Relaxed structures from a DFT study of Mg on Si's site in free-standing monolayer MoSi2N4

They can include metastable forms and reference structures, such as a clean host or a free molecule. Learned potentials proposed many of the starting structures, and made any amorphous part.

A slab (MgMo36N144Si71, charge -1, net moment 1 μB), relaxed in rev-vdW-DF2:
252
Lattice="17.4158 0 0 -8.7079 15.0825 0 0 0 23" pbc="T T F"
N 1.452 0.838 7.946
N 4.35 0.839 7.944
N 7.255 0.838 7.932
N 10.161 0.838 7.932
N 13.066 0.839 7.945
N 15.964 0.838 7.947
N 2.899 3.349 7.949
N 14.517 3.349 7.95
N 0 3.352 7.946
N 5.802 3.351 7.933
N 8.708 3.351 7.926
N 11.614 3.351 7.934
N -1.45 5.861 7.944
N 1.45 5.862 7.944
N 4.352 5.863 7.933
N 7.256 5.865 7.923
N 10.16 5.865 7.923
N 13.064 5.863 7.933
N -2.902 8.377 7.932
N 0 8.376 7.936
N 2.902 8.377 7.932
N 5.805 8.379 7.926
N 8.708 8.38 7.923
N 11.611 8.379 7.926
N -4.355 10.895 7.932
N -1.452 10.893 7.933
N 1.452 10.893 7.933
N 4.355 10.895 7.932
N 7.258 10.896 7.934
N 10.158 10.896 7.933
N -5.808 13.41 7.944
N -2.905 13.408 7.936
N 0 13.407 7.933
N 2.905 13.408 7.937
N 5.808 13.41 7.945
N 8.708 13.412 7.949
Si 5.803 1.676 8.445
Si 8.708 1.675 8.436
Si 11.613 1.676 8.445
Si 4.351 4.188 8.448
Si 7.255 4.189 8.433
Si 10.161 4.189 8.434
Si 13.065 4.188 8.448
Si -2.901 6.701 8.445
Si 2.901 6.701 8.444
Si 5.804 6.702 8.433
Si 8.708 6.703 8.429
Si 11.612 6.702 8.433
Si -4.354 9.217 8.435
Si -1.451 9.216 8.441
Si 1.451 9.216 8.441
Si 4.354 9.217 8.436
Si 7.257 9.219 8.433
Si 10.159 9.219 8.433
Si -5.806 11.734 8.444
Si -2.903 11.732 8.441
Si 0 11.731 8.441
Si 2.903 11.732 8.442
Si 5.806 11.733 8.445
Si 8.708 11.735 8.448
Si -1.453 14.245 8.442
Si 1.453 14.245 8.442
Si 0 1.676 8.454
Si 2.899 1.675 8.464
Si 14.517 1.675 8.464
Si -1.449 4.187 8.464
Si 1.449 4.187 8.464
Si 0 6.701 8.452
Si -7.258 14.248 8.464
Si -4.356 14.246 8.452
Si 4.356 14.246 8.453
Si 7.258 14.248 8.464
N 0 1.676 10.189
N 2.9 1.673 10.204
N 5.804 1.674 10.184
N 8.708 1.674 10.175
N 11.612 1.674 10.184
N 14.516 1.673 10.204
N -1.447 4.189 10.204
N 1.447 4.189 10.204
N 4.349 4.187 10.187
N 7.256 4.19 10.173
N 10.16 4.19 10.173
N 13.067 4.187 10.188
N -2.9 6.703 10.184
N 0 6.703 10.192
N 2.9 6.703 10.184
N 5.805 6.702 10.173
N 8.708 6.703 10.169
N 11.611 6.702 10.173
N -4.352 9.218 10.175
N -1.45 9.218 10.182
N 1.45 9.218 10.182
N 4.352 9.218 10.175
N 7.257 9.218 10.173
N 10.158 9.218 10.173
N -5.804 11.733 10.184
N -2.901 11.732 10.182
N 0 11.731 10.182
N 2.901 11.732 10.182
N 5.804 11.733 10.184
N 8.708 11.736 10.187
N -7.255 14.249 10.204
N -4.354 14.245 10.192
N -1.451 14.243 10.182
N 1.451 14.243 10.182
N 4.354 14.245 10.192
N 7.255 14.249 10.204
Mo 5.808 -0.001 11.43
Mo 8.708 -0.001 11.424
Mo 11.608 -0.001 11.431
Mo 4.354 2.511 11.436
Mo 7.259 2.515 11.418
Mo 10.157 2.515 11.418
Mo 13.062 2.511 11.436
Mo -2.9 5.029 11.436
Mo 0 5.031 11.449
Mo 2.9 5.029 11.436
Mo 5.804 5.027 11.421
Mo 8.708 5.028 11.415
Mo 11.612 5.027 11.421
Mo -4.356 7.542 11.418
Mo -1.452 7.544 11.43
Mo 1.452 7.544 11.43
Mo 4.356 7.542 11.418
Mo 7.257 7.541 11.415
Mo 10.159 7.541 11.415
Mo -5.805 10.053 11.418
Mo -2.902 10.055 11.424
Mo 0 10.056 11.427
Mo 2.902 10.056 11.424
Mo 5.805 10.053 11.418
Mo 8.708 10.057 11.42
Mo -7.254 12.571 11.436
Mo -4.352 12.567 11.43
Mo -1.45 12.568 11.427
Mo 1.45 12.568 11.427
Mo 4.352 12.567 11.43
Mo 7.254 12.571 11.436
Mo -5.802 15.081 11.449
Mo 5.802 15.081 11.449
Mo 0 0.014 11.455
Mo -1.439 2.507 11.455
Mo 1.44 2.507 11.454
N 0 1.676 12.634
N 2.912 1.671 12.695
N 5.819 1.679 12.665
N 8.708 1.679 12.662
N 11.597 1.679 12.665
N 14.504 1.671 12.695
N -1.452 4.2 12.695
N 1.452 4.2 12.695
N 4.358 4.192 12.671
N 7.259 4.192 12.661
N 10.157 4.192 12.661
N 13.058 4.192 12.671
N -2.913 6.714 12.665
N 0 6.714 12.68
N 2.913 6.714 12.665
N 5.809 6.704 12.661
N 8.708 6.703 12.659
N 11.607 6.705 12.661
N -4.357 9.215 12.662
N -1.453 9.221 12.672
N 1.453 9.221 12.672
N 4.357 9.215 12.662
N 7.257 9.214 12.661
N 10.158 9.214 12.661
N -5.801 11.717 12.665
N -2.9 11.728 12.672
N 0 11.731 12.672
N 2.9 11.728 12.672
N 5.801 11.717 12.665
N 8.708 11.726 12.671
N -7.248 14.239 12.695
N -4.345 14.239 12.68
N -1.448 14.244 12.672
N 1.448 14.244 12.672
N 4.345 14.239 12.681
N 7.248 14.239 12.695
Si 5.825 1.677 14.411
Si 8.708 1.678 14.406
Si 11.591 1.677 14.411
Si 4.344 4.184 14.419
Si 7.256 4.192 14.405
Si 10.16 4.192 14.405
Si 13.072 4.184 14.42
Si -2.913 6.72 14.411
Si 0 6.708 14.434
Si 2.913 6.72 14.411
Si 5.807 6.702 14.405
Si 8.708 6.703 14.402
Si 11.609 6.702 14.405
Si -4.356 9.216 14.406
Si -1.452 9.22 14.417
Si 1.452 9.219 14.417
Si 4.356 9.216 14.406
Si 7.259 9.216 14.405
Si 10.157 9.216 14.405
Si -5.796 11.714 14.411
Si -2.901 11.729 14.417
Si 0 11.731 14.417
Si 2.901 11.729 14.418
Si 5.796 11.714 14.411
Si 8.708 11.743 14.419
Si -4.349 14.242 14.434
Si -1.449 14.244 14.418
Si 1.449 14.244 14.418
Si 4.349 14.242 14.435
Si 2.914 1.644 14.468
Si 14.501 1.643 14.469
Si -1.429 4.215 14.469
Si 1.429 4.216 14.468
Si -7.223 14.251 14.468
Si 7.223 14.251 14.469
Mg 0 1.676 14.752
N 4.418 0.834 14.918
N 7.273 0.838 14.914
N 10.143 0.838 14.914
N 12.998 0.834 14.919
N 2.909 3.355 14.924
N 5.814 3.356 14.909
N 8.708 3.355 14.907
N 11.602 3.356 14.909
N 14.506 3.355 14.925
N -1.48 5.922 14.918
N 1.48 5.922 14.918
N 4.362 5.87 14.909
N 7.26 5.867 14.907
N 10.156 5.867 14.907
N 13.054 5.87 14.909
N -2.911 8.393 14.913
N 0 8.394 14.921
N 2.911 8.393 14.914
N 5.808 8.377 14.906
N 8.708 8.375 14.907
N 11.607 8.377 14.906
N -4.346 10.879 14.913
N -1.449 10.894 14.92
N 1.449 10.894 14.92
N 4.346 10.879 14.914
N 7.256 10.883 14.909
N 10.16 10.883 14.909
N -5.77 13.354 14.918
N -2.889 13.399 14.922
N 0 13.404 14.92
N 2.889 13.399 14.922
N 5.77 13.353 14.919
N 8.708 13.4 14.924
N 1.664 0.715 15.076
N 15.752 0.715 15.077
N 0 3.597 15.076

A slab (MgMo36N144Si71, charge -2), relaxed in rev-vdW-DF2:
252
Lattice="17.4158 0 0 -8.7079 15.0825 0 0 0 23" pbc="T T F"
N 1.452 0.838 7.932
N 4.35 0.838 7.93
N 7.255 0.838 7.92
N 10.161 0.838 7.92
N 13.066 0.838 7.931
N 15.964 0.838 7.932
N 2.899 3.35 7.935
N 14.517 3.35 7.935
N 0 3.352 7.932
N 5.802 3.351 7.921
N 8.708 3.351 7.914
N 11.614 3.351 7.921
N -1.45 5.862 7.93
N 1.45 5.862 7.93
N 4.352 5.863 7.921
N 7.256 5.865 7.912
N 10.16 5.865 7.912
N 13.064 5.863 7.921
N -2.901 8.378 7.92
N 0 8.376 7.925
N 2.901 8.378 7.92
N 5.805 8.38 7.914
N 8.708 8.38 7.912
N 11.611 8.38 7.914
N -4.355 10.895 7.92
N -1.452 10.893 7.922
N 1.452 10.893 7.922
N 4.355 10.895 7.92
N 7.257 10.896 7.921
N 10.158 10.896 7.921
N -5.807 13.41 7.93
N -2.905 13.408 7.925
N 0 13.407 7.922
N 2.905 13.408 7.925
N 5.807 13.41 7.931
N 8.708 13.411 7.935
Si 0 1.676 8.449
Si 5.802 1.675 8.44
Si 8.708 1.675 8.431
Si 11.614 1.675 8.44
Si 4.35 4.187 8.443
Si 7.255 4.188 8.429
Si 10.161 4.188 8.429
Si 13.066 4.187 8.443
Si -2.9 6.701 8.44
Si 0 6.699 8.448
Si 2.9 6.701 8.439
Si 5.803 6.702 8.429
Si 8.708 6.703 8.425
Si 11.612 6.702 8.429
Si -4.353 9.218 8.431
Si -1.451 9.216 8.437
Si 1.451 9.216 8.437
Si 4.353 9.218 8.431
Si 7.257 9.219 8.429
Si 10.159 9.219 8.429
Si -5.806 11.735 8.44
Si -2.904 11.732 8.437
Si 0 11.731 8.437
Si 2.904 11.732 8.438
Si 5.806 11.734 8.44
Si 8.708 11.736 8.443
Si -4.357 14.247 8.448
Si -1.453 14.245 8.438
Si 1.453 14.245 8.438
Si 4.357 14.247 8.448
Si 2.898 1.675 8.459
Si 14.517 1.675 8.459
Si -1.448 4.186 8.459
Si 1.448 4.187 8.459
Si -7.258 14.249 8.459
Si 7.258 14.249 8.459
N 0 1.676 10.179
N 2.898 1.673 10.193
N 5.802 1.674 10.176
N 8.708 1.674 10.168
N 11.613 1.674 10.176
N 14.518 1.673 10.194
N -1.447 4.187 10.194
N 1.447 4.187 10.193
N 4.35 4.187 10.179
N 7.255 4.19 10.166
N 10.16 4.19 10.166
N 13.066 4.187 10.179
N -2.9 6.702 10.176
N 0 6.701 10.184
N 2.9 6.702 10.175
N 5.805 6.702 10.165
N 8.708 6.703 10.162
N 11.611 6.702 10.166
N -4.352 9.218 10.168
N -1.45 9.217 10.175
N 1.45 9.217 10.175
N 4.352 9.218 10.168
N 7.257 9.218 10.165
N 10.159 9.218 10.165
N -5.805 11.734 10.175
N -2.902 11.732 10.175
N 0 11.731 10.175
N 2.902 11.732 10.175
N 5.805 11.734 10.176
N 8.708 11.736 10.179
N -7.256 14.25 10.193
N -4.356 14.246 10.184
N -1.452 14.244 10.175
N 1.452 14.244 10.175
N 4.356 14.246 10.184
N 7.256 14.25 10.194
Mo 0 0.016 11.445
Mo 2.901 0.001 11.443
Mo 5.805 0 11.425
Mo 8.708 0 11.419
Mo 11.61 0 11.425
Mo 14.515 0.001 11.444
Mo -1.438 2.506 11.446
Mo 1.438 2.506 11.445
Mo 4.351 2.512 11.431
Mo 7.257 2.515 11.413
Mo 10.159 2.515 11.413
Mo 13.065 2.512 11.431
Mo -2.9 5.026 11.431
Mo 0 5.026 11.444
Mo 2.9 5.026 11.43
Mo 5.804 5.027 11.415
Mo 8.708 5.028 11.41
Mo 11.612 5.027 11.415
Mo -4.355 7.541 11.413
Mo -1.451 7.541 11.425
Mo 1.451 7.541 11.425
Mo 4.355 7.541 11.412
Mo 7.257 7.541 11.409
Mo 10.159 7.541 11.409
Mo -5.806 10.054 11.412
Mo -2.902 10.055 11.419
Mo 0 10.055 11.422
Mo 2.903 10.055 11.419
Mo 5.806 10.054 11.413
Mo 8.708 10.056 11.415
Mo -7.257 12.572 11.43
Mo -4.354 12.569 11.425
Mo -1.451 12.569 11.422
Mo 1.451 12.569 11.422
Mo 4.354 12.569 11.425
Mo 7.257 12.572 11.431
N 0 1.676 12.644
N 2.907 1.674 12.696
N 5.818 1.68 12.663
N 8.708 1.679 12.658
N 11.598 1.68 12.663
N 14.509 1.673 12.696
N -1.451 4.195 12.696
N 1.452 4.195 12.696
N 4.358 4.192 12.668
N 7.259 4.192 12.657
N 10.157 4.192 12.657
N 13.057 4.192 12.668
N -2.912 6.712 12.663
N 0 6.711 12.678
N 2.912 6.712 12.663
N 5.809 6.704 12.657
N 8.708 6.703 12.655
N 11.607 6.705 12.657
N -4.357 9.216 12.658
N -1.453 9.22 12.668
N 1.453 9.22 12.668
N 4.357 9.215 12.658
N 7.257 9.214 12.657
N 10.158 9.214 12.657
N -5.803 11.718 12.663
N -2.901 11.728 12.668
N 0 11.731 12.668
N 2.901 11.728 12.668
N 5.803 11.718 12.663
N 8.708 11.726 12.668
N -7.252 14.242 12.696
N -4.347 14.241 12.678
N -1.448 14.245 12.668
N 1.448 14.245 12.668
N 4.347 14.241 12.678
N 7.252 14.242 12.696
Si 5.823 1.676 14.405
Si 8.708 1.677 14.4
Si 11.593 1.676 14.406
Si 4.342 4.183 14.413
Si 7.255 4.191 14.398
Si 10.16 4.191 14.398
Si 13.074 4.182 14.414
Si -2.912 6.719 14.405
Si 0 6.707 14.428
Si 2.912 6.719 14.405
Si 5.806 6.701 14.398
Si 8.708 6.703 14.396
Si 11.61 6.701 14.398
Si -4.355 9.216 14.4
Si -1.452 9.219 14.411
Si 1.452 9.219 14.411
Si 4.355 9.216 14.4
Si 7.258 9.217 14.398
Si 10.157 9.217 14.398
Si -5.797 11.715 14.405
Si -2.901 11.729 14.411
Si 0 11.731 14.411
Si 2.901 11.729 14.411
Si 5.796 11.715 14.405
Si 8.708 11.745 14.413
Si -4.351 14.243 14.428
Si -1.449 14.244 14.411
Si 1.449 14.244 14.411
Si 4.35 14.243 14.429
Si 2.911 1.642 14.464
Si 14.504 1.642 14.465
Si -1.427 4.213 14.464
Si 1.427 4.213 14.464
Si -7.223 14.254 14.464
Si 7.223 14.254 14.465
Mg 0 1.676 14.714
N 4.418 0.833 14.921
N 7.273 0.838 14.914
N 10.143 0.838 14.915
N 12.997 0.833 14.922
N 2.91 3.355 14.928
N 5.814 3.356 14.91
N 8.708 3.355 14.907
N 11.602 3.356 14.91
N 14.506 3.355 14.929
N -1.48 5.923 14.921
N 1.48 5.923 14.921
N 4.362 5.871 14.91
N 7.26 5.867 14.907
N 10.156 5.867 14.907
N 13.054 5.871 14.91
N -2.911 8.394 14.914
N 0 8.395 14.922
N 2.911 8.393 14.914
N 5.808 8.377 14.906
N 8.708 8.375 14.907
N 11.608 8.377 14.906
N -4.346 10.879 14.914
N -1.449 10.894 14.919
N 1.449 10.894 14.919
N 4.346 10.879 14.914
N 7.256 10.883 14.91
N 10.16 10.883 14.91
N -5.769 13.354 14.921
N -2.889 13.399 14.922
N 0 13.404 14.919
N 2.889 13.399 14.922
N 5.769 13.353 14.922
N 8.708 13.399 14.928
N 1.664 0.715 15.088
N 15.751 0.715 15.088
N 0 3.598 15.087
